Relaxed structures from a DFT study of the ligand transfer F* + BCl3 → Cl* + BFCl2, which hands Cl to a top Hf atom (originally bonded to 6 F) on HfF4(100)

They can include metastable forms and reference structures, such as a clean host or a free molecule. Learned potentials proposed many of the starting structures, and made any amorphous part.

A slab (128 F and 32 Hf atoms), relaxed in r2SCAN+rVV10 with the first 54 atoms held:
160
Lattice="12.5099 0 0 -3.1301 12.1119 0 0 0 30" pbc="T T F"
F 6.862 3.337 6
F -0.847 4.198 6.009
F -0.958 9.393 6
F 3.844 10.254 6.009
F 12.185 1.041 6.611
F 3.534 3.062 6.595
F 4.365 7.097 6.611
F 8.224 9.118 6.595
F 9.27 5.714 6.898
F 1.45 11.769 6.898
F 7.005 0.626 7.086
F -0.815 6.682 7.086
F 9.272 3.13 7.294
F 1.452 9.186 7.294
Hf 7.364 2.529 7.61
Hf 10.753 4.718 7.566
Hf -0.456 8.585 7.61
Hf 2.933 10.774 7.566
F 1.586 2.205 8.095
F 6.276 8.261 8.095
F 4.196 5.037 8.199
F 8.885 11.093 8.199
F 5.468 2.561 8.308
F 10.158 8.617 8.308
F 11.482 2.902 8.389
F 3.661 8.958 8.389
Hf -0.117 1.059 8.47
Hf 3.429 3.119 8.461
Hf 4.573 7.115 8.47
Hf 8.118 9.175 8.461
F 7.421 4.031 8.985
F -0.319 5.206 9.028
F -0.399 10.087 8.985
F 4.371 11.262 9.028
F 1.973 4.347 9.243
F 6.662 10.404 9.243
F 10.512 0.708 9.254
F 3.602 1.217 9.28
F 8.157 1.512 9.276
F 6.129 6.044 9.302
F 2.691 6.764 9.254
F 8.292 7.274 9.28
F 0.337 7.568 9.277
F -1.691 12.1 9.302
F 9.638 5.04 9.384
F 1.818 11.096 9.384
F 0.243 1.979 10.409
F 4.248 3.604 10.396
Hf 7.881 5.522 10.368
Hf 1.084 5.927 10.354
F 4.932 8.034 10.409
F 8.938 9.661 10.396
Hf 0.06 11.578 10.368
Hf 5.774 11.983 10.354
F 7.153 0.31 11.407
F 6.284 4.601 11.411
F 2.779 5.4 11.415
F -0.667 6.365 11.407
F -1.535 10.657 11.411
F 7.469 11.456 11.415
F 4.663 0.393 11.501
F 2.289 0.924 11.52
F 9.437 1.51 11.522
F 8.66 3.915 11.466
F 0.611 4.204 11.455
F 9.353 6.449 11.501
F 6.978 6.98 11.52
F 1.617 7.565 11.522
F 0.841 9.971 11.467
F 5.3 10.26 11.454
F 0.002 0.391 12.344
Hf 0.915 2.272 12.334
Hf 4.385 4.428 12.311
F 4.691 6.447 12.346
Hf 5.604 8.328 12.334
Hf 9.075 10.484 12.311
F 2.783 3.085 12.368
F 7.473 9.141 12.368
F 5.167 2.572 12.733
F 11.425 2.575 12.709
F 3.604 8.632 12.708
F 9.858 8.629 12.732
Hf 5.962 0.712 13.108
F 7.554 2.068 13.097
Hf 9.432 2.869 13.131
F 10.333 4.755 13.072
Hf 10.652 6.768 13.108
F -0.266 8.123 13.096
Hf 1.612 8.924 13.131
F 2.512 10.812 13.075
F 0.898 3.61 13.94
F 5.702 4.764 13.92
F -0.21 5.776 13.923
F 5.588 9.665 13.94
F -2.118 10.82 13.92
F 4.482 11.832 13.92
F 4.014 0.523 13.986
F 9.74 0.987 14.031
F 1.601 1.22 14.035
F 8.09 4.182 14.024
F 3.179 4.914 13.975
F 8.706 6.579 13.987
F 1.92 7.042 14.031
F 6.293 7.275 14.034
F 0.269 10.236 14.026
F 7.868 10.971 13.973
F 6.077 1.434 15.032
F 10.194 3.209 15.046
F -1.742 7.493 15.033
F 2.374 9.263 15.046
Hf 1.428 5.266 15.075
Hf 7.156 5.69 15.088
Hf 6.117 11.323 15.073
Hf -0.664 11.746 15.088
F 8.305 0.776 16.14
F 2.333 3.683 16.057
F 0.485 6.833 16.14
F 7.024 9.741 16.055
F 6.747 3.922 16.185
F -0.164 4.431 16.162
F 8.905 5.224 16.2
F 5.382 6.002 16.166
F -1.073 9.98 16.187
F 4.524 10.485 16.16
F 1.087 11.28 16.198
F -2.44 12.058 16.166
F 2.812 1.171 16.415
F 7.504 7.231 16.411
F 10.577 0.028 16.455
F 2.756 6.082 16.461
Hf 6.878 2.014 16.972
Hf 10.46 4.122 16.98
Hf -0.942 8.071 16.972
Hf 2.64 10.178 16.981
F 11.51 2.287 17.129
F 4.866 2.436 17.051
F 3.687 8.341 17.136
F 9.556 8.493 17.055
F 8.795 2.9 17.245
F 0.975 8.957 17.245
F 6.194 0.079 17.347
F 10.883 6.135 17.346
Hf 12.015 0.46 17.831
Hf 4.199 6.514 17.833
Hf 2.926 2.687 17.875
Hf 7.614 8.745 17.874
F 4.095 4.517 18.147
F 8.783 10.575 18.15
F 5.951 7.343 18.35
F 1.257 1.288 18.355
F 1.595 3.878 18.546
F 6.28 9.934 18.539
F 6.843 2.219 18.831
F 10.547 4.032 18.846
F -0.979 8.275 18.832
F 2.723 10.092 18.847
F 11.1 0.748 19.436
F 3.659 1.931 19.43
F 8.334 7.99 19.435
F 3.323 6.8 19.459

A slab (1 B, 3 Cl, 128 F and 32 Hf atoms), relaxed in r2SCAN+rVV10 with the first 54 atoms held:
164
Lattice="12.5099 0 0 -3.1301 12.1119 0 0 0 30" pbc="T T F"
F 6.862 3.337 6
F -0.847 4.198 6.009
F -0.958 9.393 6
F 3.844 10.254 6.009
F 12.185 1.041 6.611
F 3.534 3.062 6.595
F 4.365 7.097 6.611
F 8.224 9.118 6.595
F 9.27 5.714 6.898
F 1.45 11.769 6.898
F 7.005 0.626 7.086
F -0.815 6.682 7.086
F 9.272 3.13 7.294
F 1.452 9.186 7.294
Hf 7.364 2.529 7.61
Hf 10.753 4.718 7.566
Hf -0.456 8.585 7.61
Hf 2.933 10.774 7.566
F 1.586 2.205 8.095
F 6.276 8.261 8.095
F 4.196 5.037 8.199
F 8.885 11.093 8.199
F 5.468 2.561 8.308
F 10.158 8.617 8.308
F 11.482 2.902 8.389
F 3.661 8.958 8.389
Hf -0.117 1.059 8.47
Hf 3.429 3.119 8.461
Hf 4.573 7.115 8.47
Hf 8.118 9.175 8.461
F 7.421 4.031 8.985
F -0.319 5.206 9.028
F -0.399 10.087 8.985
F 4.371 11.262 9.028
F 1.973 4.347 9.243
F 6.662 10.404 9.243
F 10.512 0.708 9.254
F 3.602 1.217 9.28
F 8.157 1.512 9.276
F 6.129 6.044 9.302
F 2.691 6.764 9.254
F 8.292 7.274 9.28
F 0.337 7.568 9.277
F -1.691 12.1 9.302
F 9.638 5.04 9.384
F 1.818 11.096 9.384
F 0.243 1.979 10.409
F 4.248 3.604 10.396
Hf 7.881 5.522 10.368
Hf 1.084 5.927 10.354
F 4.932 8.034 10.409
F 8.938 9.661 10.396
Hf 0.06 11.578 10.368
Hf 5.774 11.983 10.354
F 7.161 0.309 11.422
F 6.288 4.601 11.413
F 2.781 5.4 11.414
F -0.669 6.362 11.404
F -1.537 10.658 11.412
F 7.467 11.456 11.416
F 4.664 0.4 11.499
F 2.289 0.925 11.517
F 9.436 1.511 11.522
F 8.666 3.913 11.466
F 0.61 4.204 11.45
F 9.353 6.442 11.506
F 6.979 6.98 11.522
F 1.618 7.563 11.521
F 0.836 9.968 11.459
F 5.301 10.258 11.453
F 0.002 0.391 12.345
Hf 0.916 2.275 12.333
Hf 4.387 4.43 12.313
F 4.693 6.449 12.346
Hf 5.604 8.326 12.335
Hf 9.073 10.484 12.311
F 2.787 3.085 12.366
F 7.47 9.141 12.372
F 5.172 2.576 12.736
F 11.424 2.569 12.716
F 3.603 8.63 12.706
F 9.855 8.627 12.732
Hf 5.954 0.714 13.115
F 7.556 2.06 13.117
Hf 9.432 2.867 13.131
F 10.343 4.753 13.088
Hf 10.658 6.767 13.106
F -0.268 8.128 13.08
Hf 1.61 8.928 13.124
F 2.507 10.812 13.052
F 0.9 3.619 13.928
F 5.7 4.773 13.927
F -0.195 5.79 13.921
F 5.574 9.672 13.934
F -2.126 10.817 13.918
F 4.015 0.517 13.985
F 9.727 0.968 14.024
F 1.613 1.223 14.024
F 8.093 4.197 14.002
F 3.179 4.92 13.97
F 8.717 6.592 13.995
F 1.921 7.057 14.04
F 6.291 7.276 14.046
F 0.26 10.235 14.02
F 7.861 10.968 13.976
F 4.447 11.822 13.96
F 6.06 1.444 15.044
F -1.718 7.494 15.032
F 2.369 9.288 15.035
F 10.175 3.181 15.054
Hf 1.438 5.27 15.08
Hf 7.171 5.69 15.092
Hf 6.105 11.32 15.072
Hf -0.673 11.744 15.085
F 2.312 3.668 16.041
F 7.022 9.703 16.012
F 8.309 0.771 16.146
F -0.181 4.424 16.136
F -2.45 12.104 16.128
F 6.77 3.897 16.165
F 8.927 5.209 16.186
F 5.414 5.96 16.211
F 0.505 6.823 16.17
F -1.105 9.981 16.185
F 4.545 10.449 16.204
F 1.063 11.269 16.2
F 2.831 1.176 16.406
F 2.796 6.071 16.441
F 7.519 7.204 16.43
F 7.447 12.09 16.472
Hf 6.878 2.002 16.98
Hf 10.466 4.109 16.986
Hf -0.941 8.065 16.968
F 9.55 8.454 17.03
Hf 2.625 10.17 16.978
F 4.881 2.456 17.131
F 3.534 8.295 17.134
F 11.51 2.271 17.152
F 6.181 0.066 17.307
F 8.795 2.898 17.265
F 10.894 6.125 17.35
F 0.936 8.975 17.258
Hf 12.028 0.436 17.837
Hf 4.24 6.523 17.84
Hf 7.644 8.829 17.821
Hf 2.87 2.677 17.873
F 3.87 4.521 18.107
F 5.794 7.821 18.112
F 8.983 10.552 18.113
F 1.293 1.175 18.373
F 1.407 3.743 18.487
F 6.556 10.214 18.571
F -1.021 8.27 18.83
F 2.713 10.11 18.848
F 6.904 2.085 18.853
F 10.537 4.041 18.858
Cl 6.413 5.193 19.184
F 8.217 7.85 19.351
F 11.148 0.695 19.467
F 3.606 2.023 19.476
F 3.403 6.809 19.492
B 7.018 5.975 20.699
Cl 8.487 5.355 21.327
Cl 6.018 7.133 21.48

A slab (1 B, 3 Cl, 128 F and 32 Hf atoms), relaxed in r2SCAN+rVV10 with the first 54 atoms held:
164
Lattice="12.5099 0 0 -3.1301 12.1119 0 0 0 30" pbc="T T F"
F 6.862 3.337 6
F -0.847 4.198 6.009
F -0.958 9.393 6
F 3.844 10.254 6.009
F 12.185 1.041 6.611
F 3.534 3.062 6.595
F 4.365 7.097 6.611
F 8.224 9.118 6.595
F 9.27 5.714 6.898
F 1.45 11.769 6.898
F 7.005 0.626 7.086
F -0.815 6.682 7.086
F 9.272 3.13 7.294
F 1.452 9.186 7.294
Hf 7.364 2.529 7.61
Hf 10.753 4.718 7.566
Hf -0.456 8.585 7.61
Hf 2.933 10.774 7.566
F 1.586 2.205 8.095
F 6.276 8.261 8.095
F 4.196 5.037 8.199
F 8.885 11.093 8.199
F 5.468 2.561 8.308
F 10.158 8.617 8.308
F 11.482 2.902 8.389
F 3.661 8.958 8.389
Hf -0.117 1.059 8.47
Hf 3.429 3.119 8.461
Hf 4.573 7.115 8.47
Hf 8.118 9.175 8.461
F 7.421 4.031 8.985
F -0.319 5.206 9.028
F -0.399 10.087 8.985
F 4.371 11.262 9.028
F 1.973 4.347 9.243
F 6.662 10.404 9.243
F 10.512 0.708 9.254
F 3.602 1.217 9.28
F 8.157 1.512 9.276
F 6.129 6.044 9.302
F 2.691 6.764 9.254
F 8.292 7.274 9.28
F 0.337 7.568 9.277
F -1.691 12.1 9.302
F 9.638 5.04 9.384
F 1.818 11.096 9.384
F 0.243 1.979 10.409
F 4.248 3.604 10.396
Hf 7.881 5.522 10.368
Hf 1.084 5.927 10.354
F 4.932 8.034 10.409
F 8.938 9.661 10.396
Hf 0.06 11.578 10.368
Hf 5.774 11.983 10.354
F 7.161 0.311 11.423
F 6.288 4.599 11.413
F 2.78 5.4 11.415
F -0.67 6.362 11.402
F -1.536 10.659 11.412
F 7.468 11.457 11.412
F 4.666 0.4 11.498
F 2.29 0.927 11.516
F 9.435 1.51 11.522
F 8.67 3.91 11.457
F 0.609 4.204 11.451
F 9.351 6.439 11.509
F 6.979 6.978 11.524
F 1.618 7.562 11.525
F 0.837 9.97 11.463
F 5.3 10.259 11.451
F 0.004 0.391 12.343
Hf 0.916 2.274 12.334
Hf 4.386 4.431 12.314
F 4.691 6.45 12.345
Hf 5.603 8.327 12.333
Hf 9.073 10.485 12.31
F 2.786 3.087 12.368
F 7.47 9.14 12.37
F 5.169 2.577 12.743
F 11.424 2.568 12.722
F 3.602 8.631 12.704
F 9.858 8.627 12.727
Hf 5.952 0.712 13.114
F 7.552 2.064 13.125
Hf 9.429 2.868 13.128
F 10.349 4.753 13.088
Hf 10.66 6.768 13.106
F -0.267 8.127 13.079
Hf 1.611 8.926 13.129
F 2.505 10.812 13.056
F 0.9 3.62 13.931
F 5.696 4.781 13.923
F -0.193 5.792 13.923
F 5.57 9.672 13.93
F -2.125 10.816 13.918
F 4.011 0.513 13.981
F 9.721 0.97 14.023
F 1.613 1.223 14.024
F 8.092 4.221 13.968
F 3.177 4.918 13.976
F 8.721 6.605 13.998
F 1.924 7.056 14.048
F 6.29 7.281 14.047
F 0.261 10.228 14.031
F 7.858 10.976 13.965
F 4.445 11.822 13.961
F 6.055 1.43 15.048
F -1.715 7.499 15.032
F 2.376 9.283 15.04
F 10.151 3.182 15.058
Hf 1.435 5.27 15.084
Hf 7.176 5.696 15.083
Hf 6.105 11.317 15.072
Hf -0.675 11.743 15.087
F 2.304 3.663 16.05
F 7.036 9.708 15.992
F 6.78 3.875 16.111
F -0.187 4.426 16.136
F -2.453 12.109 16.124
F 8.305 0.77 16.15
F 8.919 5.201 16.181
F 5.421 5.95 16.213
F 0.504 6.822 16.175
F -1.108 9.987 16.195
F 4.541 10.441 16.204
F 1.071 11.273 16.199
F 2.827 1.172 16.408
F 7.524 7.2 16.438
F 2.791 6.054 16.464
F 7.451 12.103 16.454
Hf 6.869 2.005 16.97
Hf 10.458 4.108 16.988
Hf -0.945 8.066 16.972
F 9.55 8.456 17.043
Hf 2.624 10.17 16.984
F 11.506 2.279 17.137
F 4.872 2.47 17.093
F 3.516 8.282 17.174
F 6.185 0.071 17.321
F 8.779 2.897 17.288
F 10.884 6.123 17.344
F 0.933 8.98 17.253
Hf 12.016 0.443 17.831
Hf 4.254 6.506 17.843
Hf 7.639 8.839 17.835
Hf 2.877 2.673 17.87
F 3.898 4.509 18.14
F 5.803 7.808 18.109
F 8.979 10.568 18.117
F 1.275 1.197 18.368
F 1.441 3.755 18.519
F 6.523 10.251 18.498
F -1.004 8.251 18.836
F 6.833 2.136 18.852
F 10.539 4.038 18.858
F 2.696 10.121 18.855
Cl 6.662 5.266 19.018
F 11.102 0.72 19.44
F 3.63 1.942 19.435
F 8.218 8.004 19.421
F 3.562 6.78 19.562
B 6.558 4.368 20.576
Cl 8.046 3.888 21.277
Cl 5.017 4.129 21.286

A slab (1 B, 3 Cl, 128 F and 32 Hf atoms), relaxed in r2SCAN+rVV10 with the first 54 atoms held:
164
Lattice="12.5099 0 0 -3.1301 12.1119 0 0 0 30" pbc="T T F"
F 6.862 3.337 6
F -0.847 4.198 6.009
F -0.958 9.393 6
F 3.844 10.254 6.009
F 12.185 1.041 6.611
F 3.534 3.062 6.595
F 4.365 7.097 6.611
F 8.224 9.118 6.595
F 9.27 5.714 6.898
F 1.45 11.769 6.898
F 7.005 0.626 7.086
F -0.815 6.682 7.086
F 9.272 3.13 7.294
F 1.452 9.186 7.294
Hf 7.364 2.529 7.61
Hf 10.753 4.718 7.566
Hf -0.456 8.585 7.61
Hf 2.933 10.774 7.566
F 1.586 2.205 8.095
F 6.276 8.261 8.095
F 4.196 5.037 8.199
F 8.885 11.093 8.199
F 5.468 2.561 8.308
F 10.158 8.617 8.308
F 11.482 2.902 8.389
F 3.661 8.958 8.389
Hf -0.117 1.059 8.47
Hf 3.429 3.119 8.461
Hf 4.573 7.115 8.47
Hf 8.118 9.175 8.461
F 7.421 4.031 8.985
F -0.319 5.206 9.028
F -0.399 10.087 8.985
F 4.371 11.262 9.028
F 1.973 4.347 9.243
F 6.662 10.404 9.243
F 10.512 0.708 9.254
F 3.602 1.217 9.28
F 8.157 1.512 9.276
F 6.129 6.044 9.302
F 2.691 6.764 9.254
F 8.292 7.274 9.28
F 0.337 7.568 9.277
F -1.691 12.1 9.302
F 9.638 5.04 9.384
F 1.818 11.096 9.384
F 0.243 1.979 10.409
F 4.248 3.604 10.396
Hf 7.881 5.522 10.368
Hf 1.084 5.927 10.354
F 4.932 8.034 10.409
F 8.938 9.661 10.396
Hf 0.06 11.578 10.368
Hf 5.774 11.983 10.354
F 7.163 0.304 11.427
F 6.287 4.601 11.413
F 2.781 5.401 11.414
F -0.67 6.364 11.401
F -1.536 10.659 11.412
F 7.468 11.456 11.413
F 4.665 0.399 11.501
F 2.29 0.927 11.515
F 9.438 1.511 11.521
F 8.667 3.914 11.466
F 0.608 4.205 11.451
F 9.354 6.443 11.503
F 6.979 6.979 11.524
F 1.616 7.563 11.523
F 0.836 9.969 11.461
F 5.302 10.256 11.451
F 0.002 0.391 12.342
Hf 0.916 2.275 12.332
Hf 4.387 4.43 12.313
F 4.693 6.45 12.347
Hf 5.603 8.327 12.335
Hf 9.071 10.485 12.311
F 2.786 3.088 12.365
F 7.47 9.14 12.374
F 5.169 2.577 12.738
F 11.424 2.568 12.718
F 3.602 8.631 12.705
F 9.857 8.627 12.73
Hf 5.953 0.715 13.119
F 7.554 2.06 13.11
Hf 9.432 2.864 13.132
F 10.342 4.753 13.089
Hf 10.659 6.767 13.102
F -0.267 8.127 13.084
Hf 1.61 8.928 13.128
F 2.505 10.811 13.057
F 0.901 3.619 13.929
F 5.703 4.777 13.926
F -0.192 5.789 13.914
F 5.566 9.674 13.932
F -2.129 10.818 13.917
F 4.018 0.517 13.989
F 9.712 0.968 14.029
F 1.615 1.224 14.019
F 8.093 4.194 14.001
F 3.181 4.919 13.973
F 8.712 6.593 13.984
F 1.926 7.056 14.04
F 0.259 10.236 14.023
F 7.854 10.977 13.968
F 4.434 11.823 13.979
F 6.288 7.28 14.051
F 6.061 1.463 15.045
F -1.724 7.485 15.029
F 2.368 9.282 15.046
F 10.179 3.179 15.053
Hf 1.436 5.272 15.078
Hf 7.18 5.694 15.085
Hf 6.101 11.314 15.081
Hf -0.678 11.745 15.084
F 2.31 3.672 16.043
F 7.031 9.704 15.996
F 0.678 0.002 16.121
F -0.177 4.425 16.136
F 8.302 0.759 16.163
F 6.774 3.908 16.167
F 8.937 5.209 16.174
F 5.411 5.96 16.209
F 0.503 6.83 16.161
F -1.116 9.982 16.181
F 4.537 10.426 16.216
F 1.054 11.27 16.203
F 2.833 1.185 16.396
F 2.79 6.071 16.449
F 7.524 7.19 16.439
F 7.45 12.099 16.462
Hf 6.876 2.009 16.984
Hf 10.468 4.109 16.985
Hf -0.948 8.065 16.966
F 9.547 8.447 17.026
Hf 2.612 10.178 16.987
F 4.88 2.47 17.14
F 11.507 2.276 17.158
F 3.482 8.285 17.215
F 6.169 0.073 17.297
F 8.79 2.9 17.259
F 10.899 6.122 17.348
F 0.922 8.983 17.258
Hf 12.022 0.434 17.836
Hf 4.259 6.516 17.824
Hf 7.646 8.835 17.834
Hf 2.866 2.675 17.87
F 3.857 4.524 18.13
F 5.794 7.839 18.08
F 8.998 10.557 18.102
F 1.286 1.181 18.356
F 1.408 3.741 18.497
F 6.555 10.255 18.522
F -1.013 8.255 18.83
F 6.908 2.072 18.859
F 10.509 4.048 18.857
F 2.673 10.148 18.86
Cl 6.532 5.229 19.113
F 8.236 7.977 19.404
F 11.169 0.699 19.479
F 3.58 1.962 19.46
F 3.681 6.74 19.602
B 5.964 5.289 20.832
Cl 5.089 3.94 21.418
Cl 6.366 6.674 21.758

A slab (1 Cl, 127 F and 32 Hf atoms), relaxed in r2SCAN+rVV10 with the first 54 atoms held:
160
Lattice="12.5099 0 0 -3.1301 12.1119 0 0 0 30" pbc="T T F"
F 6.862 3.337 6
F -0.847 4.198 6.009
F -0.958 9.393 6
F 3.844 10.254 6.009
F 12.185 1.041 6.611
F 3.534 3.062 6.595
F 4.365 7.097 6.611
F 8.224 9.118 6.595
F 9.27 5.714 6.898
F 1.45 11.769 6.898
F 7.005 0.626 7.086
F -0.815 6.682 7.086
F 9.272 3.13 7.294
F 1.452 9.186 7.294
Hf 7.364 2.529 7.61
Hf 10.753 4.718 7.566
Hf -0.456 8.585 7.61
Hf 2.933 10.774 7.566
F 1.586 2.205 8.095
F 6.276 8.261 8.095
F 4.196 5.037 8.199
F 8.885 11.093 8.199
F 5.468 2.561 8.308
F 10.158 8.617 8.308
F 11.482 2.902 8.389
F 3.661 8.958 8.389
Hf -0.117 1.059 8.47
Hf 3.429 3.119 8.461
Hf 4.573 7.115 8.47
Hf 8.118 9.175 8.461
F 7.421 4.031 8.985
F -0.319 5.206 9.028
F -0.399 10.087 8.985
F 4.371 11.262 9.028
F 1.973 4.347 9.243
F 6.662 10.404 9.243
F 10.512 0.708 9.254
F 3.602 1.217 9.28
F 8.157 1.512 9.276
F 6.129 6.044 9.302
F 2.691 6.764 9.254
F 8.292 7.274 9.28
F 0.337 7.568 9.277
F -1.691 12.1 9.302
F 9.638 5.04 9.384
F 1.818 11.096 9.384
F 0.243 1.979 10.409
F 4.248 3.604 10.396
Hf 7.881 5.522 10.368
Hf 1.084 5.927 10.354
F 4.932 8.034 10.409
F 8.938 9.661 10.396
Hf 0.06 11.578 10.368
Hf 5.774 11.983 10.354
F 7.154 0.309 11.407
F 6.286 4.601 11.413
F 2.78 5.401 11.414
F -0.667 6.365 11.408
F -1.536 10.657 11.411
F 7.469 11.456 11.416
F 4.662 0.395 11.501
F 2.288 0.923 11.52
F 9.437 1.511 11.52
F 8.662 3.917 11.469
F 0.612 4.204 11.455
F 9.353 6.448 11.504
F 6.979 6.98 11.52
F 1.617 7.566 11.52
F 0.838 9.97 11.464
F 5.301 10.26 11.455
F 0.001 0.392 12.348
Hf 0.915 2.271 12.334
Hf 4.385 4.428 12.311
F 4.693 6.447 12.346
Hf 5.605 8.328 12.334
Hf 9.076 10.484 12.311
F 2.783 3.084 12.367
F 7.473 9.141 12.366
F 5.168 2.573 12.733
F 11.424 2.577 12.708
F 3.605 8.63 12.708
F 9.855 8.628 12.737
Hf 5.962 0.712 13.107
F 7.555 2.067 13.093
Hf 9.431 2.869 13.131
F 10.33 4.756 13.082
Hf 10.651 6.768 13.111
F -0.268 8.124 13.095
Hf 1.612 8.925 13.127
F 2.513 10.811 13.065
F 0.898 3.607 13.94
F 5.698 4.765 13.925
F -0.206 5.776 13.918
F 5.59 9.667 13.939
F -2.116 10.818 13.92
F 4.478 11.831 13.924
F 4.019 0.521 13.99
F 9.741 0.982 14.023
F 1.606 1.216 14.035
F 8.085 4.18 14.029
F 3.175 4.914 13.97
F 8.702 6.58 13.991
F 1.918 7.046 14.03
F 6.291 7.276 14.037
F 0.271 10.236 14.025
F 7.872 10.967 13.975
F 6.081 1.442 15.03
F 10.189 3.2 15.048
F -1.74 7.487 15.038
F 2.38 9.27 15.038
Hf 1.428 5.266 15.071
Hf 7.152 5.691 15.092
Hf 6.121 11.324 15.072
Hf -0.663 11.742 15.089
F 8.31 0.783 16.135
F 2.332 3.684 16.056
F 0.488 6.826 16.145
F 7.029 9.741 16.058
F 6.744 3.931 16.196
F -0.169 4.429 16.155
F 8.908 5.225 16.199
F 5.372 6.013 16.173
F -1.071 9.973 16.189
F 4.533 10.493 16.161
F 1.087 11.278 16.201
F -2.438 12.053 16.168
F 2.811 1.17 16.415
F 2.768 6.087 16.438
F 7.502 7.226 16.421
F 10.58 0.03 16.453
Hf 6.88 2.015 16.969
F 4.866 2.43 17.048
Hf 10.461 4.12 16.981
Hf -0.934 8.066 16.979
Hf 2.648 10.176 16.974
F 11.515 2.286 17.132
F 3.715 8.344 17.099
F 9.562 8.484 17.075
F 8.794 2.903 17.248
F 0.985 8.952 17.238
F 6.198 0.078 17.339
F 10.887 6.132 17.353
Hf 12.017 0.458 17.832
Hf 4.182 6.521 17.834
Hf 2.927 2.687 17.871
Hf 7.61 8.743 17.878
F 4.099 4.52 18.123
F 8.779 10.573 18.148
F 1.261 1.277 18.361
F 5.937 7.337 18.358
F 1.589 3.867 18.541
F 6.274 9.93 18.54
F 6.841 2.213 18.83
F 10.551 4.029 18.846
F -0.949 8.264 18.84
F 2.736 10.091 18.84
F 11.09 0.737 19.432
F 3.667 1.953 19.434
F 8.327 8.003 19.447
Cl 2.974 6.886 19.762
